Relaxed structures from a DFT study of interstitial N at the coincidence interface of B20 CoSi(001) with Ta-terminated WC-type TaN(0001)

They can include metastable forms and reference structures, such as a clean host or a free molecule. Learned potentials proposed many of the starting structures, and made any amorphous part.

A periodic cell (Co80N64Si80Ta84), relaxed in r2SCAN with the first 74 atoms held:
308
Lattice="8.7644 0 0 -4.3822 17.5288 0 -0.3116 -1.0505 22.454" pbc="T T T"
Co 3.882 3.992 0.503
Co -0.502 4.121 0.508
Co 3.947 8.681 0.545
Co -0.561 8.758 0.528
Si 7.466 1.862 0.631
Si 3.067 6.29 0.577
Si -1.336 6.476 0.585
Si 2.982 1.716 0.663
Si 3.086 10.933 0.671
Si -1.466 11.014 0.71
Co -0.606 13.179 0.732
Co -0.593 17.106 0.742
Co 4.016 17.264 0.721
Co 4.055 13.082 0.756
Si 3.081 15.164 0.82
Si 1.692 13.062 0.906
Si -1.637 15.138 0.925
Si 1.684 17.248 0.906
Si 1.688 8.6 0.998
Si 1.69 4.043 1.128
Si 6.053 4.155 1.085
Co 0.833 6.434 1.306
Co 5.19 6.435 1.349
Si 6.054 8.641 1.275
Co 0.816 10.894 1.315
Co 5.2 1.917 1.366
Co 0.803 1.946 1.489
Co 0.853 15.151 1.524
Si -2.711 17.23 1.525
Co 5.17 10.843 1.577
Si -2.705 12.961 1.594
Co -3.662 15.147 1.78
N -0.018 4.941 19.437
N -0.019 -0.039 19.543
N 2.909 -0.026 19.532
N 5.828 0.007 19.532
N 7.292 2.448 19.5
N 1.429 2.474 19.473
N 4.379 2.505 19.486
N 2.913 4.954 19.464
N 5.825 4.983 19.461
N -1.473 7.415 19.494
N 1.437 7.44 19.463
N 4.38 7.473 19.518
N 0.001 9.927 19.483
N 2.921 9.933 19.542
N -2.922 9.959 19.544
N -1.463 12.439 19.6
N 1.44 12.474 19.552
N 4.381 12.469 19.633
N -2.93 14.991 19.624
N 0.008 15.025 19.561
N 2.909 14.967 19.618
Ta -1.467 4.138 20.834
Ta 2.89 1.722 20.862
Ta 2.886 6.648 20.875
Ta -1.422 9.074 20.869
Ta 4.372 -0.806 21.004
Ta 7.263 -0.847 20.96
Ta 0.023 1.628 21.005
Ta 5.803 1.726 21.044
Ta 1.437 4.118 21.017
Ta 4.364 4.226 20.956
Ta 0.008 6.552 20.969
Ta 5.821 6.644 21.05
Ta 1.441 9.048 21.025
Ta 4.381 9.159 21.033
Ta 0.008 11.543 21.02
Ta 2.894 11.606 20.99
Ta -1.439 14.159 20.99
Ta 1.46 -0.855 21.132
Ta 1.414 14.095 21.057
Ta -2.907 11.592 21.153
Ta 4.412 14.145 21.185
Co -1.41 5.435 2.614
Co 2.984 5.397 2.644
Co 7.326 0.991 2.727
Si 3.875 3.237 2.727
Si -0.544 3.274 2.727
Si -0.501 7.726 2.708
Si 3.849 7.703 2.717
Co 2.94 9.838 2.703
Co -1.394 9.888 2.744
Co 3.012 1.01 2.818
Si -0.476 12.099 2.866
Si 3.815 12.076 2.909
Co 2.928 14.157 2.878
Si -0.496 16.387 2.94
Co -1.396 14.207 2.979
Si 3.784 16.434 2.96
Si 0.838 5.482 3.455
Si 5.229 5.478 3.472
Si 0.832 9.891 3.528
Si 0.815 1.074 3.627
Si 5.229 1.05 3.577
Co 1.726 3.22 3.591
Co 6.098 3.213 3.569
Co 1.715 7.643 3.577
Co 6.11 7.645 3.573
Si 5.219 9.873 3.623
Si 0.836 14.217 3.705
Co -2.661 12.001 3.781
Co 1.699 11.995 3.775
Si -3.568 14.226 3.817
Co 1.698 16.346 3.796
Co -2.669 16.365 3.821
Co -0.493 4.169 4.825
Co 3.916 4.158 4.833
Si -1.351 6.312 4.873
Si 3.027 6.305 4.862
Co 3.898 8.542 4.887
Co -0.489 8.556 4.878
Co 3.904 -0.225 5.033
Co 8.258 -0.225 5.03
Si 3.018 1.913 4.97
Si 7.387 1.915 4.954
Si -1.344 10.678 5.045
Si 3.016 10.665 5.034
Co -0.485 12.905 5.077
Co 3.878 12.895 5.073
Si 2.999 15.042 5.135
Si -1.363 15.056 5.152
Si 1.635 4.127 5.676
Si 6.048 4.106 5.694
Co 0.766 6.361 5.732
Co 5.174 6.365 5.732
Si 1.646 8.494 5.74
Co 0.755 1.978 5.798
Co 5.181 1.955 5.824
Si 6.053 8.491 5.766
Si 1.619 -0.269 5.888
Co 0.77 10.71 5.907
Co 5.154 10.719 5.917
Si -2.736 12.846 5.942
Si 1.646 12.843 5.931
Si 1.641 17.233 5.889
Co -3.631 15.101 6.009
Co 0.772 15.091 5.996
Si 3.849 3.292 7.037
Co -1.408 5.423 6.996
Co 2.959 5.431 6.972
Co 2.954 1.067 7.122
Co 7.325 1.065 7.115
Si -0.558 3.3 7.141
Si 3.857 7.658 7.107
Co 2.948 9.772 7.144
Si -0.55 7.638 7.172
Co -1.416 9.768 7.165
Si -0.544 12.003 7.318
Si 3.834 12.011 7.333
Co -1.438 14.163 7.274
Co 2.943 14.166 7.27
Si -0.553 16.432 7.278
Si 3.801 16.443 7.326
Si 5.26 5.496 7.831
Co 1.675 3.28 7.876
Si 0.778 5.459 7.863
Co 1.665 7.592 7.939
Si 5.207 1.132 8
Si 0.749 1.168 7.964
Co 6.124 3.226 7.981
Co 6.118 7.568 8.03
Si 0.801 9.795 8.029
Si 5.235 9.827 8.025
Si -3.597 14.245 8.137
Si 0.822 14.223 8.129
Co -2.713 16.434 8.106
Co 1.692 11.93 8.155
Co -2.674 11.954 8.187
Co 1.691 16.395 8.168
Co 3.957 4.213 9.057
Si 3.012 6.292 9.226
Si 3.003 2.046 9.279
Co -0.533 4.209 9.334
Co 3.902 8.518 9.252
Co 3.878 -0.175 9.383
Co 8.162 -0.06 9.445
Co -0.51 8.483 9.411
Co -0.514 12.918 9.474
Co 3.839 12.932 9.505
Si -1.398 15.084 9.52
Si 3.01 10.595 9.64
Si -1.363 10.68 9.743
Si 2.969 15.098 9.85
Si 7.358 2.11 9.916
Si 1.931 4.226 9.924
Si -1.381 6.316 9.878
Si 5.99 4.271 10.019
Si 1.542 0.015 10.053
Co 0.904 2.207 10.12
Co 5.025 2.169 10.109
Co 0.909 6.216 10.067
Co 5.019 6.337 10.077
Si 1.764 8.317 10.092
Si 5.985 -0.058 10.208
Si 5.984 8.411 10.155
Si 1.611 12.79 10.247
Si -2.762 12.965 10.246
Co 0.825 10.503 10.293
Co 5.189 10.644 10.293
Co -3.564 15.228 10.282
Co 0.731 15.153 10.299
N 2.931 -0.082 11.141
Ta 4.355 4.169 12.113
Ta 2.902 6.65 12.132
Ta 2.913 1.662 12.222
Ta 7.324 4.07 12.237
Ta 4.337 9.148 12.243
Ta -1.442 9.248 12.228
Ta -1.439 14.148 12.244
Ta -0.009 1.539 12.279
Ta 5.867 1.597 12.328
Ta 1.402 4.171 12.3
Ta -0.032 6.681 12.274
Ta 5.875 6.659 12.295
Ta 2.933 11.641 12.252
Ta 0.008 11.744 12.316
Ta 4.372 14.092 12.328
Ta 2.953 16.573 12.271
Ta -0.005 16.668 12.322
Ta 1.468 9.237 12.396
Ta -2.934 11.66 12.444
Ta 1.497 14.167 12.418
Ta -2.917 16.601 12.43
N 1.446 2.44 13.716
N 4.376 2.464 13.693
N -0.034 5.008 13.733
N 2.912 4.989 13.662
N 5.834 4.958 13.676
N -1.469 7.523 13.736
N 1.452 7.487 13.725
N 4.381 7.481 13.713
N 0.006 -0.085 13.816
N 5.846 -0.069 13.782
N 2.93 -0.05 13.802
N 7.31 2.459 13.755
N -0.016 10.024 13.777
N 2.935 9.992 13.782
N 5.834 9.968 13.77
N -1.458 12.507 13.819
N 1.458 12.472 13.813
N 4.39 12.462 13.847
N -2.927 14.944 13.805
N 0.001 14.99 13.791
N 2.943 14.961 13.836
Ta 1.449 4.135 15.144
Ta 4.372 4.135 15.112
Ta 7.293 4.134 15.147
Ta 2.915 6.642 15.126
Ta -0.004 1.621 15.184
Ta 2.918 1.633 15.162
Ta 5.838 1.624 15.182
Ta 5.833 6.642 15.155
Ta -0.011 6.652 15.159
Ta 1.456 9.147 15.206
Ta 4.379 9.14 15.189
Ta -1.468 9.151 15.183
Ta 2.921 11.647 15.23
Ta -0.004 11.655 15.232
Ta -1.46 14.152 15.233
Ta 2.922 16.644 15.223
Ta 0.001 16.651 15.224
Ta -2.921 11.647 15.263
Ta 1.462 14.146 15.259
Ta 4.383 14.14 15.264
Ta -2.924 16.64 15.251
N 1.45 2.466 16.609
N 4.375 2.47 16.602
N 7.295 2.457 16.615
N -0.007 4.966 16.591
N 2.913 4.967 16.577
N 5.827 4.968 16.585
N -1.474 7.467 16.61
N 1.454 7.467 16.607
N 4.374 7.47 16.609
N -0.005 9.975 16.647
N -0.006 -0.05 16.67
N 2.915 -0.043 16.658
N 5.84 -0.04 16.659
N 2.922 9.974 16.657
N 5.834 9.971 16.661
N -1.466 12.482 16.697
N 1.46 12.476 16.688
N 4.379 12.477 16.711
N -2.925 14.974 16.711
N -0.005 14.982 16.69
N 2.924 14.976 16.704
Ta 2.911 1.634 18.05
Ta -1.477 4.13 18.023
Ta 1.449 4.133 18.044
Ta 4.371 4.14 18.033
Ta -0.011 6.625 18.045
Ta 2.913 6.63 18.032
Ta -0.013 1.625 18.077
Ta 5.831 1.636 18.081
Ta 5.829 6.634 18.062
Ta -1.47 9.127 18.066
Ta 1.458 9.13 18.086
Ta 4.378 9.136 18.1
Ta -0.004 11.637 18.119
Ta 2.92 11.637 18.13
Ta -1.464 14.146 18.148
Ta 1.456 14.148 18.146
Ta -2.931 16.652 18.146
Ta -0.007 16.665 18.113
Ta 2.913 16.652 18.118
Ta -2.927 11.64 18.163
Ta 4.378 14.143 18.187

A periodic cell (Co80N64Si80Ta84), relaxed in r2SCAN with the first 74 atoms held:
308
Lattice="8.7644 0 0 -4.3822 17.5288 0 -0.3116 -1.0505 22.454" pbc="T T T"
Co 3.882 3.992 0.503
Co -0.502 4.121 0.508
Co 3.947 8.681 0.545
Co -0.561 8.758 0.528
Si 7.466 1.862 0.631
Si 3.067 6.29 0.577
Si -1.336 6.476 0.585
Si 2.982 1.716 0.663
Si 3.086 10.933 0.671
Si -1.466 11.014 0.71
Co -0.606 13.179 0.732
Co -0.593 17.106 0.742
Co 4.016 17.264 0.721
Co 4.055 13.082 0.756
Si 3.081 15.164 0.82
Si 1.692 13.062 0.906
Si -1.637 15.138 0.925
Si 1.684 17.248 0.906
Si 1.688 8.6 0.998
Si 1.69 4.043 1.128
Si 6.053 4.155 1.085
Co 0.833 6.434 1.306
Co 5.19 6.435 1.349
Si 6.054 8.641 1.275
Co 0.816 10.894 1.315
Co 5.2 1.917 1.366
Co 0.803 1.946 1.489
Co 0.853 15.151 1.524
Si -2.711 17.23 1.525
Co 5.17 10.843 1.577
Si -2.705 12.961 1.594
Co -3.662 15.147 1.78
N -0.018 4.941 19.437
N -0.019 -0.039 19.543
N 2.909 -0.026 19.532
N 5.828 0.007 19.532
N 7.292 2.448 19.5
N 1.429 2.474 19.473
N 4.379 2.505 19.486
N 2.913 4.954 19.464
N 5.825 4.983 19.461
N -1.473 7.415 19.494
N 1.437 7.44 19.463
N 4.38 7.473 19.518
N 0.001 9.927 19.483
N 2.921 9.933 19.542
N -2.922 9.959 19.544
N -1.463 12.439 19.6
N 1.44 12.474 19.552
N 4.381 12.469 19.633
N -2.93 14.991 19.624
N 0.008 15.025 19.561
N 2.909 14.967 19.618
Ta -1.467 4.138 20.834
Ta 2.89 1.722 20.862
Ta 2.886 6.648 20.875
Ta -1.422 9.074 20.869
Ta 4.372 -0.806 21.004
Ta 7.263 -0.847 20.96
Ta 0.023 1.628 21.005
Ta 5.803 1.726 21.044
Ta 1.437 4.118 21.017
Ta 4.364 4.226 20.956
Ta 0.008 6.552 20.969
Ta 5.821 6.644 21.05
Ta 1.441 9.048 21.025
Ta 4.381 9.159 21.033
Ta 0.008 11.543 21.02
Ta 2.894 11.606 20.99
Ta -1.439 14.159 20.99
Ta 1.46 -0.855 21.132
Ta 1.414 14.095 21.057
Ta -2.907 11.592 21.153
Ta 4.412 14.145 21.185
Co -1.41 5.435 2.609
Co 2.984 5.398 2.639
Co 7.33 0.996 2.73
Si 3.877 3.238 2.725
Si -0.542 3.275 2.726
Si -0.504 7.732 2.697
Si 3.848 7.708 2.705
Co 2.938 9.848 2.697
Co -1.398 9.899 2.738
Co 3.014 1.014 2.819
Si -0.477 12.114 2.861
Si 3.817 12.091 2.903
Co 2.93 14.171 2.881
Si -0.493 16.396 2.943
Co -1.398 14.219 2.979
Si 3.789 16.442 2.963
Si 0.838 5.483 3.449
Si 5.229 5.48 3.465
Si 0.829 9.908 3.514
Si 0.82 1.081 3.633
Si 5.233 1.058 3.58
Co 1.728 3.22 3.59
Co 6.101 3.215 3.569
Co 1.713 7.653 3.558
Co 6.107 7.653 3.559
Si 5.216 9.89 3.616
Si 0.838 14.239 3.707
Co -2.668 12.026 3.776
Co 1.697 12.022 3.759
Si -3.567 14.247 3.822
Co -2.667 16.38 3.825
Co 1.702 16.363 3.801
Co -0.491 4.17 4.822
Co 3.921 4.162 4.825
Si 3.023 6.311 4.841
Si -1.356 6.316 4.855
Co -0.498 8.57 4.853
Co 3.888 8.557 4.862
Co 3.912 -0.212 5.039
Co 8.269 -0.21 5.038
Si 3.025 1.922 4.973
Si 7.397 1.923 4.964
Si -1.351 10.705 5.016
Si 3.012 10.689 5.012
Co -0.49 12.934 5.07
Co 3.875 12.92 5.069
Si 3.007 15.07 5.144
Si -1.359 15.081 5.159
Si 1.636 4.128 5.668
Si 6.051 4.112 5.69
Co 0.758 6.367 5.706
Co 5.172 6.375 5.716
Si 1.638 8.518 5.701
Si 6.039 8.51 5.735
Co 0.765 1.982 5.82
Co 5.191 1.968 5.822
Si 1.629 -0.252 5.902
Si 6.036 -0.273 5.901
Co 0.762 10.753 5.86
Co 5.143 10.756 5.897
Si -2.735 12.883 5.941
Si 1.646 12.881 5.921
Co -3.622 15.135 6.018
Co 0.778 15.12 5.997
Co 2.972 5.432 6.939
Si 3.862 3.299 7.038
Co -1.415 5.435 6.979
Co 2.957 1.079 7.133
Co 7.353 1.078 7.136
Si -0.584 7.657 7.113
Si 3.852 7.692 7.057
Co -1.454 9.811 7.108
Co 2.927 9.812 7.115
Si -0.548 3.312 7.153
Si 3.826 12.046 7.324
Si -0.56 12.054 7.303
Co -1.442 14.21 7.291
Co 2.949 14.201 7.276
Si -0.541 16.458 7.295
Si 3.833 16.475 7.369
Si 0.78 5.465 7.833
Si 5.257 5.509 7.822
Co 1.693 3.287 7.876
Co 1.655 7.611 7.858
Si 0.743 9.867 7.931
Si 0.771 1.178 8.027
Si 5.235 1.157 7.998
Co 6.136 3.251 7.993
Co 6.082 7.592 7.996
Si 5.224 9.871 8.005
Co 1.672 11.974 8.137
Si -3.59 14.287 8.15
Si 0.822 14.263 8.133
Co -2.683 11.997 8.184
Co 1.725 16.417 8.184
Co -2.698 16.469 8.155
Co 3.957 4.228 9.059
Si 3.018 6.314 9.11
Co 3.881 8.562 9.203
Co 3.884 -0.09 9.348
Si 3.009 2.052 9.315
Co -0.551 4.257 9.336
Co -0.598 8.567 9.265
Co -0.52 12.974 9.476
Co 3.847 12.974 9.506
Co 8.238 -0.046 9.551
Si 3.006 10.664 9.617
Si -1.382 15.204 9.617
Si 1.698 8.577 9.811
Si -1.399 10.731 9.752
Si 2.984 15.134 9.839
Si 7.372 2.137 9.918
Si 1.917 4.261 9.897
Si -1.398 6.365 9.9
Si 5.982 4.316 10.035
Co 0.883 6.241 9.997
Co 5.038 2.181 10.128
Co 0.902 2.27 10.148
Co 4.97 6.393 10.097
Si 5.962 8.451 10.132
Si 5.976 -0.042 10.209
Si 1.717 0.071 10.174
Co 0.783 10.566 10.239
Si 1.61 12.822 10.243
Si -2.758 12.998 10.247
Co 5.163 10.675 10.283
Co 0.734 15.204 10.313
Co -3.543 15.288 10.33
N 1.491 7.54 11.215
Ta 4.367 4.118 12.127
Ta 2.905 1.587 12.158
Ta 7.33 4.05 12.243
Ta 2.946 6.599 12.239
Ta -1.448 9.254 12.22
Ta -1.451 14.169 12.245
Ta -0.017 1.516 12.275
Ta 5.854 1.585 12.331
Ta 1.404 4.123 12.297
Ta 5.892 6.638 12.296
Ta -0.019 6.678 12.331
Ta 4.366 9.155 12.256
Ta 2.926 11.634 12.25
Ta 0.013 11.741 12.313
Ta 4.358 14.078 12.332
Ta 2.933 16.567 12.278
Ta -0.007 16.675 12.286
Ta 1.481 9.201 12.396
Ta -2.93 11.67 12.443
Ta 1.487 14.173 12.421
Ta -2.96 16.59 12.44
N 1.449 2.417 13.701
N 4.37 2.447 13.683
N 5.84 4.938 13.682
N -0.023 4.986 13.748
N 2.914 4.957 13.7
N -1.466 7.502 13.748
N 4.386 7.457 13.73
N -0.008 -0.096 13.824
N 2.91 -0.058 13.77
N 5.834 -0.086 13.773
N 7.311 2.438 13.757
N 1.453 7.48 13.799
N 0.007 10.017 13.767
N 2.937 9.98 13.784
N 5.843 9.965 13.771
N -1.46 12.502 13.816
N 1.46 12.472 13.811
N 4.387 12.457 13.847
N -2.927 14.93 13.812
N -0.01 14.988 13.784
N 2.937 14.955 13.839
Ta 2.914 1.618 15.147
Ta 1.451 4.12 15.149
Ta 4.374 4.12 15.117
Ta 7.295 4.12 15.15
Ta -0.008 1.61 15.186
Ta 5.833 1.611 15.183
Ta -0.009 6.639 15.186
Ta 2.92 6.628 15.16
Ta 5.837 6.63 15.162
Ta -1.462 9.143 15.181
Ta 1.46 9.146 15.22
Ta 4.384 9.132 15.192
Ta 2.922 11.641 15.232
Ta -0.001 11.651 15.23
Ta -1.461 14.143 15.235
Ta -2.925 16.633 15.249
Ta -0.008 16.644 15.21
Ta 2.915 16.636 15.226
Ta -2.92 11.641 15.263
Ta 1.458 14.14 15.258
Ta 4.381 14.133 15.265
N 7.293 2.447 16.617
N 1.451 2.454 16.607
N 4.372 2.459 16.599
N -0.006 4.953 16.6
N 2.914 4.953 16.588
N 5.829 4.959 16.589
N -1.473 7.463 16.618
N 1.456 7.463 16.622
N 4.379 7.466 16.619
N -0.009 -0.056 16.67
N 2.913 -0.049 16.652
N 5.834 -0.049 16.656
N -0.004 9.972 16.65
N 2.926 9.97 16.66
N 5.837 9.967 16.661
N -1.466 12.477 16.697
N 1.46 12.473 16.688
N 4.38 12.473 16.711
N -2.927 14.969 16.709
N -0.008 14.98 16.686
N 2.921 14.971 16.704
Ta 2.91 1.629 18.047
Ta -1.477 4.124 18.025
Ta 1.45 4.127 18.047
Ta 4.372 4.134 18.036
Ta 2.915 6.626 18.041
Ta -0.014 1.62 18.078
Ta 5.83 1.63 18.08
Ta -0.011 6.621 18.052
Ta 5.83 6.63 18.066
Ta -1.47 9.125 18.067
Ta 1.459 9.129 18.091
Ta 4.38 9.134 18.102
Ta -0.004 11.635 18.119
Ta 2.92 11.635 18.131
Ta -1.465 14.144 18.148
Ta 1.455 14.145 18.146
Ta -2.932 16.649 18.146
Ta 2.911 16.649 18.119
Ta -0.009 16.661 18.11
Ta -2.927 11.638 18.163
Ta 4.377 14.141 18.187

A periodic cell (Co80N64Si80Ta84), relaxed in r2SCAN with the first 74 atoms held:
308
Lattice="8.7644 0 0 -4.3822 17.5288 0 -0.3116 -1.0505 22.454" pbc="T T T"
Co 3.882 3.992 0.503
Co -0.502 4.121 0.508
Co 3.947 8.681 0.545
Co -0.561 8.758 0.528
Si 7.466 1.862 0.631
Si 3.067 6.29 0.577
Si -1.336 6.476 0.585
Si 2.982 1.716 0.663
Si 3.086 10.933 0.671
Si -1.466 11.014 0.71
Co -0.606 13.179 0.732
Co -0.593 17.106 0.742
Co 4.016 17.264 0.721
Co 4.055 13.082 0.756
Si 3.081 15.164 0.82
Si 1.692 13.062 0.906
Si -1.637 15.138 0.925
Si 1.684 17.248 0.906
Si 1.688 8.6 0.998
Si 1.69 4.043 1.128
Si 6.053 4.155 1.085
Co 0.833 6.434 1.306
Co 5.19 6.435 1.349
Si 6.054 8.641 1.275
Co 0.816 10.894 1.315
Co 5.2 1.917 1.366
Co 0.803 1.946 1.489
Co 0.853 15.151 1.524
Si -2.711 17.23 1.525
Co 5.17 10.843 1.577
Si -2.705 12.961 1.594
Co -3.662 15.147 1.78
N -0.018 4.941 19.437
N -0.019 -0.039 19.543
N 2.909 -0.026 19.532
N 5.828 0.007 19.532
N 7.292 2.448 19.5
N 1.429 2.474 19.473
N 4.379 2.505 19.486
N 2.913 4.954 19.464
N 5.825 4.983 19.461
N -1.473 7.415 19.494
N 1.437 7.44 19.463
N 4.38 7.473 19.518
N 0.001 9.927 19.483
N 2.921 9.933 19.542
N -2.922 9.959 19.544
N -1.463 12.439 19.6
N 1.44 12.474 19.552
N 4.381 12.469 19.633
N -2.93 14.991 19.624
N 0.008 15.025 19.561
N 2.909 14.967 19.618
Ta -1.467 4.138 20.834
Ta 2.89 1.722 20.862
Ta 2.886 6.648 20.875
Ta -1.422 9.074 20.869
Ta 4.372 -0.806 21.004
Ta 7.263 -0.847 20.96
Ta 0.023 1.628 21.005
Ta 5.803 1.726 21.044
Ta 1.437 4.118 21.017
Ta 4.364 4.226 20.956
Ta 0.008 6.552 20.969
Ta 5.821 6.644 21.05
Ta 1.441 9.048 21.025
Ta 4.381 9.159 21.033
Ta 0.008 11.543 21.02
Ta 2.894 11.606 20.99
Ta -1.439 14.159 20.99
Ta 1.46 -0.855 21.132
Ta 1.414 14.095 21.057
Ta -2.907 11.592 21.153
Ta 4.412 14.145 21.185
Co -1.405 5.434 2.612
Co 2.986 5.396 2.64
Co 7.337 0.993 2.73
Si 3.882 3.236 2.725
Si -0.536 3.275 2.73
Si -0.499 7.73 2.703
Si 3.849 7.708 2.71
Co 2.938 9.845 2.701
Co -1.394 9.895 2.743
Co 3.019 1.009 2.817
Si -0.474 12.106 2.867
Si 3.817 12.083 2.911
Co 2.933 14.163 2.882
Si -0.489 16.389 2.942
Co -1.392 14.21 2.98
Si 3.792 16.437 2.965
Si 0.841 5.482 3.452
Si 5.234 5.479 3.465
Si 0.832 9.902 3.525
Si 5.241 1.05 3.577
Si 0.825 1.074 3.632
Co 1.734 3.216 3.591
Co 6.109 3.212 3.571
Co 1.714 7.65 3.568
Co 6.111 7.653 3.564
Si 5.217 9.886 3.621
Si 0.842 14.224 3.71
Co -2.662 12.013 3.783
Co 1.699 12.005 3.778
Si -3.563 14.234 3.823
Co 1.708 16.349 3.803
Co -2.661 16.367 3.825
Co -0.483 4.171 4.833
Co 3.928 4.158 4.825
Si 3.028 6.309 4.844
Si -1.352 6.315 4.863
Co -0.491 8.569 4.867
Co 3.887 8.553 4.873
Co 3.924 -0.228 5.035
Co 8.278 -0.223 5.04
Si 3.035 1.908 4.966
Si 7.408 1.915 4.963
Si -1.343 10.695 5.042
Si 3.014 10.678 5.036
Co -0.48 12.916 5.082
Co 3.882 12.906 5.08
Si 3.014 15.053 5.149
Si -1.351 15.063 5.16
Si 1.655 4.118 5.667
Si 6.063 4.107 5.692
Co 0.766 6.365 5.721
Co 5.172 6.372 5.705
Si 1.646 8.508 5.727
Si 6.043 8.515 5.738
Co 0.777 1.97 5.82
Co 5.203 1.954 5.812
Si 1.636 -0.271 5.899
Co 0.768 10.725 5.907
Co 5.15 10.739 5.913
Si 1.653 12.855 5.94
Si 1.664 17.239 5.9
Si -2.728 12.863 5.951
Co -3.614 15.116 6.022
Co 0.789 15.097 6
Co 2.981 5.435 6.946
Si 3.871 3.283 7.022
Co -1.393 5.436 7.006
Co 2.975 1.055 7.116
Co 7.37 1.06 7.133
Si -0.548 7.673 7.125
Si 3.838 7.676 7.086
Co 2.939 9.787 7.147
Si -0.53 3.289 7.157
Co -1.427 9.794 7.153
Si -0.543 12.024 7.329
Si 3.833 12.021 7.344
Co -1.431 14.185 7.293
Co 2.959 14.18 7.285
Si -0.529 16.434 7.286
Si 3.846 16.457 7.371
Si 0.813 5.422 7.802
Si 5.242 5.502 7.787
Co 1.716 3.28 7.874
Co 1.659 7.598 7.924
Co 6.061 7.623 7.948
Si 5.251 1.139 7.987
Si 0.786 1.157 8.021
Co 6.151 3.23 7.982
Si 0.796 9.808 8.027
Si 5.213 9.847 8.027
Si 0.833 14.239 8.14
Co -2.686 16.444 8.149
Co 1.69 11.938 8.166
Co -2.674 11.97 8.197
Si -3.582 14.262 8.155
Co 1.739 16.395 8.181
Co 3.989 4.204 9.034
Si 3.014 6.29 9.194
Co 3.908 -0.121 9.331
Si 3.032 2.001 9.274
Co 3.872 8.517 9.26
Co -0.595 4.249 9.376
Si -1.451 6.364 9.359
Co -0.544 8.491 9.369
Co 3.852 12.944 9.522
Co -0.51 12.957 9.487
Co 8.256 -0.078 9.559
Si -1.371 15.182 9.609
Si 2.988 10.581 9.662
Si -1.377 10.699 9.751
Si 2.995 15.113 9.843
Si 7.378 2.097 9.923
Co 0.875 6.169 9.933
Si 2.03 4.179 9.954
Si 5.976 4.295 10.029
Co 0.932 2.216 10.114
Co 5.043 2.157 10.118
Co 5.029 6.35 10.052
Si 1.687 8.274 10.102
Si 5.982 8.4 10.15
Si 5.99 -0.058 10.205
Si 1.75 0.04 10.17
Si -2.748 12.981 10.25
Co 0.801 10.502 10.294
Co 5.178 10.642 10.294
Si 1.615 12.794 10.252
Co 0.742 15.193 10.312
Co -3.53 15.273 10.332
N 0 4.987 11.127
Ta 4.345 4.158 12.114
Ta 2.898 6.684 12.126
Ta 2.904 1.587 12.155
Ta -1.439 9.235 12.226
Ta -1.453 14.17 12.247
Ta -0.017 1.514 12.273
Ta 5.841 1.592 12.323
Ta 1.427 4.104 12.339
Ta 7.324 4.077 12.271
Ta -0.037 6.698 12.291
Ta 5.858 6.665 12.29
Ta 4.339 9.161 12.25
Ta 2.93 11.645 12.26
Ta 0.002 11.75 12.315
Ta 4.36 14.078 12.334
Ta 2.928 16.566 12.281
Ta -0.01 16.679 12.279
Ta 1.479 9.244 12.395
Ta -2.934 11.665 12.444
Ta 1.484 14.173 12.419
Ta -2.963 16.588 12.44
N 1.445 2.414 13.715
N 4.364 2.457 13.674
N 2.916 4.986 13.675
N 5.834 4.951 13.682
N -1.465 7.526 13.746
N 1.449 7.488 13.732
N 4.382 7.479 13.713
N -0.011 -0.094 13.822
N 2.909 -0.053 13.767
N 5.83 -0.082 13.77
N 7.308 2.441 13.76
N -0.033 4.995 13.753
N -0.014 10.026 13.774
N 2.941 9.995 13.791
N 5.835 9.97 13.769
N -1.463 12.506 13.818
N 1.455 12.475 13.813
N -2.928 14.932 13.814
N -0.012 14.992 13.783
N 2.934 14.957 13.84
N 4.386 12.464 13.852
Ta 2.911 1.623 15.147
Ta 4.369 4.13 15.11
Ta 2.914 6.638 15.125
Ta -0.012 1.613 15.185
Ta 5.83 1.618 15.18
Ta 1.452 4.128 15.154
Ta 7.288 4.127 15.157
Ta 5.833 6.638 15.154
Ta -0.012 6.65 15.168
Ta 1.455 9.146 15.208
Ta 4.379 9.139 15.192
Ta -1.467 9.15 15.184
Ta 2.919 11.647 15.234
Ta -0.005 11.655 15.231
Ta -1.464 14.148 15.237
Ta -2.927 16.637 15.249
Ta -0.011 16.649 15.208
Ta 2.911 16.64 15.225
Ta -2.923 11.645 15.263
Ta 1.455 14.144 15.259
Ta 4.379 14.137 15.267
N 1.449 2.458 16.608
N 4.37 2.465 16.597
N 7.29 2.45 16.618
N -0.009 4.963 16.596
N 2.913 4.965 16.579
N 5.824 4.966 16.587
N -1.475 7.466 16.613
N 1.455 7.466 16.61
N 4.374 7.467 16.609
N -0.005 9.974 16.648
N -0.011 -0.053 16.669
N 2.912 -0.045 16.651
N 5.831 -0.045 16.654
N 2.921 9.973 16.658
N 5.833 9.971 16.662
N -1.467 12.48 16.698
N 1.458 12.476 16.689
N 4.377 12.476 16.713
N -2.929 14.972 16.71
N -0.01 14.983 16.686
N 2.919 14.974 16.704
Ta 2.909 1.631 18.046
Ta -1.478 4.127 18.025
Ta 1.449 4.131 18.046
Ta 4.37 4.138 18.033
Ta -0.011 6.624 18.047
Ta 2.913 6.629 18.032
Ta -0.015 1.622 18.078
Ta 5.828 1.633 18.079
Ta 5.828 6.633 18.062
Ta -1.471 9.126 18.067
Ta 1.457 9.13 18.087
Ta 4.377 9.135 18.1
Ta -0.005 11.636 18.12
Ta 2.918 11.636 18.131
Ta -1.466 14.146 18.148
Ta 1.454 14.147 18.146
Ta -2.933 16.651 18.145
Ta -0.01 16.663 18.11
Ta 2.91 16.651 18.118
Ta -2.928 11.639 18.164
Ta 4.376 14.143 18.188
